Relaxed point defects in Mg9Si5 (P63/m)

Each is one defect in a periodic cell, named by the atoms that it adds and removes. Nearby atoms may have rearranged, and its site needn't be the most stable one. Unless it was free, the lattice is the bulk crystal's, which may come from another functional.

One interstitial N atom (Mg54NSi30, charge -1), loosely relaxed in r2SCAN:
85
Lattice="0 0 12.2886 10.7102 6.1835 0 0 12.3671 0" pbc="T T T"
Si 10.479 6.177 0.245
N 1.379 12.572 0.943
Mg 8.906 10.359 1.016
Mg 4.668 11.906 0.988
Mg 7.987 14.845 0.986
Si 3.752 2.168 1.11
Mg 0.89 2.303 1.081
Mg 5.372 4.239 1.076
Mg 1.004 5.664 1.092
Mg 8.105 5.657 1.12
Si 7.099 8.245 1.087
Si 0.034 8.309 1.077
Mg 4.418 8.714 1.084
Mg 1.767 10.528 1.077
Si 3.588 6.201 1.355
Si 7.222 12.356 1.46
Mg 2.345 12.846 2.837
Mg 8.979 8.025 3.045
Si 0.006 4.045 3.09
Mg 2.865 3.99 3.093
Mg 5.793 6.649 3.144
Mg 2.075 7.915 3.107
Mg 6.401 10.228 3.124
Si 3.585 10.344 3.092
Mg 9.38 12.774 3.139
Mg 5.682 14.101 3.12
Mg 9.922 16.128 3.103
Si 7.181 16.473 3.141
Si 10.665 6.157 4.018
Si 3.563 6.185 5.014
Mg 0.848 2.305 5.101
Mg 0.97 5.603 5.117
Si 7.112 8.28 5.124
Mg 4.398 8.734 5.136
Mg 1.618 10.502 5.109
Mg 4.504 11.87 5.125
Si 3.596 14.426 5.074
Si 10.695 14.377 5.115
Mg 5.355 4.203 5.157
Mg 8.256 5.728 5.152
Mg 8.915 10.352 5.182
Si 7.128 12.345 5.161
Mg 7.998 14.863 5.221
Si 10.694 6.195 6.476
Mg 2.728 3.694 7.121
Mg 1.842 8.167 7.131
Si 0.02 4.134 7.236
Mg 6.156 6.724 7.159
Mg 6.304 9.92 7.189
Si 3.568 10.329 7.216
Mg 2.509 12.89 7.214
Mg 9.735 12.883 7.234
Mg 5.381 14.337 7.216
Si 7.148 4.128 7.258
Mg 9.02 8.13 7.259
Mg 9.898 16.129 7.257
Si 3.583 6.191 7.494
Si 7.15 12.396 7.637
Mg 8.227 5.664 9.225
Si 7.154 8.241 9.238
Si 3.503 2.046 9.252
Mg 0.782 2.436 9.26
Mg 5.022 4.477 9.265
Mg 1.381 5.779 9.27
Si 0.045 8.29 9.25
Mg 4.328 8.319 9.263
Mg 1.756 10.511 9.259
Mg 8.683 10.67 9.317
Mg 4.887 11.92 9.3
Mg 7.892 14.549 9.289
Si 10.688 6.183 10.106
Si 7.106 4.117 11.217
Si 3.569 6.201 11.159
Si 0.058 4.155 11.297
Mg 6.168 6.708 11.32
Mg 9.071 8.113 11.287
Mg 1.856 8.206 11.347
Mg 6.346 9.832 11.301
Si 3.659 10.293 11.275
Si 7.174 12.37 11.255
Mg 9.787 12.94 11.307
Mg 5.367 14.367 11.257
Mg 9.858 16.199 11.252
Mg 2.76 3.692 11.377
Mg 2.458 12.831 11.407

One interstitial N atom (Mg54NSi30, charge +1), loosely relaxed in r2SCAN:
85
Lattice="0 0 12.2886 10.7102 6.1835 0 0 12.3671 0" pbc="T T T"
N 6.356 13.148 0.515
Mg 7.893 14.697 0.915
Mg 0.755 2.552 1.027
Mg 5.27 4.223 0.964
Mg 8.081 5.568 0.999
Mg 0.964 5.674 0.955
Si 7.112 8.121 1.025
Si 0.049 8.288 0.995
Mg 4.417 8.704 0.96
Mg 8.814 10.347 1.027
Mg 1.788 10.418 1.008
Mg 4.632 11.947 0.994
Si 3.418 2.149 1.067
Si 3.55 6.214 1.063
Si 10.687 6.187 1.109
Si 7.197 12.327 2.011
Mg 2.776 4.11 3.02
Mg 5.757 6.568 3.004
Mg 2.099 7.899 2.991
Mg 9.169 7.864 3.004
Mg 6.342 9.915 3.002
Si 3.621 10.326 3.042
Mg 2.208 12.834 3.018
Mg 9.628 12.99 2.979
Mg 5.351 14.269 3.04
Si 7.085 16.391 3.027
Mg 9.953 16.38 2.984
Si 10.635 10.381 3.055
Si 3.544 6.188 4.734
Si 10.688 6.173 4.745
Mg 8.09 5.636 5.026
Si 7.129 8.236 5.035
Si 10.676 14.435 5.018
Si 3.549 2.056 5.06
Mg 0.823 2.5 5.08
Mg 0.971 5.691 5.139
Mg 4.419 8.656 5.144
Mg 1.741 10.395 5.054
Mg 8.835 10.442 5.093
Mg 4.611 11.846 5.074
Mg 7.936 14.791 5.064
Mg 5.277 4.219 5.158
Si 7.111 12.348 5.878
Mg 6.176 6.739 7.136
Mg 1.762 8.166 7.115
Mg 8.956 8.174 7.082
Mg 2.606 12.889 7.12
Mg 9.845 16.065 7.061
Si 0.009 0.017 7.213
Mg 2.74 3.64 7.158
Si 0.035 4.105 7.185
Si 7.147 4.167 7.166
Si 3.57 6.189 7.201
Mg 6.309 10.011 7.169
Si 3.529 10.29 7.182
Mg 9.562 12.84 7.165
Mg 5.516 14.254 7.159
Si 7.144 12.38 8.384
Mg 1.35 5.752 9.118
Mg 4.304 8.318 9.121
Mg 0.74 2.105 9.18
Mg 5.082 4.457 9.168
Mg 8.494 5.748 9.157
Si 7.158 8.247 9.168
Mg 8.863 10.481 9.219
Mg 1.463 10.683 9.163
Mg 4.632 11.803 9.179
Si 3.605 14.384 9.223
Si 10.707 14.478 9.161
Mg 7.926 14.795 9.204
Si 3.548 6.179 10.868
Si 10.683 6.168 10.908
Mg 2.691 3.693 11.215
Mg 6.137 6.663 11.21
Mg 1.864 8.198 11.211
Mg 6.307 9.811 11.182
Si 3.611 10.345 11.209
Si 10.683 10.305 11.214
Mg 9.84 12.938 11.168
Si 7.112 16.461 11.191
Mg 8.964 8.118 11.286
Mg 2.522 12.898 11.304
Mg 9.858 16.073 11.281
Mg 5.374 14.312 11.358
Si 7.464 12.125 11.779

One interstitial N atom (Mg54NSi30, atomic moments summing to 0.3 μB), loosely relaxed in r2SCAN:
85
Lattice="0 0 12.2886 10.7102 6.1835 0 0 12.3671 0" pbc="T T T"
Si 10.489 6.142 0.18
N 1.342 12.582 0.92
Mg 8.901 10.366 1.019
Mg 4.67 11.91 0.993
Mg 7.992 14.861 0.999
Si 3.746 2.17 1.127
Mg 0.914 2.341 1.095
Mg 5.369 4.243 1.087
Mg 0.998 5.668 1.102
Mg 8.104 5.668 1.123
Si 7.129 8.241 1.088
Si 0.031 8.34 1.074
Mg 4.428 8.721 1.088
Mg 1.783 10.526 1.075
Si 3.586 6.216 1.339
Si 7.225 12.371 1.434
Mg 2.334 12.847 2.839
Si 0 4.047 3.093
Mg 2.873 4.002 3.109
Mg 2.08 7.923 3.105
Mg 8.955 8.041 3.104
Mg 6.404 10.256 3.132
Si 3.584 10.35 3.091
Mg 9.365 12.781 3.146
Mg 5.688 14.097 3.126
Mg 9.926 16.125 3.132
Si 7.191 16.476 3.141
Mg 5.794 6.644 3.153
Si 10.665 6.174 4.043
Si 3.568 6.185 5.001
Mg 0.854 2.318 5.112
Mg 0.976 5.606 5.121
Si 7.1 8.282 5.129
Mg 4.392 8.736 5.135
Mg 1.621 10.505 5.123
Mg 4.501 11.872 5.129
Si 7.126 12.35 5.135
Si 3.597 14.425 5.077
Si 10.699 14.375 5.117
Mg 5.358 4.203 5.161
Mg 8.256 5.723 5.168
Mg 8.914 10.363 5.196
Mg 8 14.861 5.227
Si 10.697 6.196 6.496
Mg 2.733 3.689 7.123
Mg 1.847 8.162 7.125
Si 0.02 4.131 7.242
Mg 6.152 6.715 7.156
Mg 6.292 9.914 7.194
Si 3.569 10.331 7.217
Mg 2.516 12.892 7.22
Mg 9.74 12.884 7.233
Mg 5.377 14.335 7.214
Mg 9.01 8.129 7.255
Mg 9.898 16.12 7.265
Si 7.146 16.486 7.262
Si 3.585 6.185 7.477
Si 7.149 12.389 7.604
Mg 8.207 5.654 9.221
Si 7.143 8.235 9.236
Si 3.509 2.049 9.26
Mg 0.794 2.434 9.254
Mg 5.021 4.479 9.263
Mg 1.397 5.769 9.266
Si 0.059 8.27 9.25
Mg 4.32 8.308 9.26
Mg 1.777 10.495 9.255
Mg 8.674 10.677 9.306
Mg 4.896 11.925 9.298
Mg 7.881 14.527 9.283
Si 10.683 18.522 10.083
Si 3.571 6.2 11.143
Si 7.107 4.116 11.233
Mg 9.035 8.113 11.24
Si 7.173 12.37 11.233
Mg 9.848 16.146 11.202
Si 0.054 4.129 11.309
Mg 6.162 6.703 11.327
Mg 6.344 9.837 11.295
Si 3.659 10.3 11.278
Mg 9.781 12.932 11.315
Mg 5.368 14.366 11.269
Mg 2.768 3.695 11.376
Mg 1.866 8.202 11.354
Mg 2.468 12.839 11.404
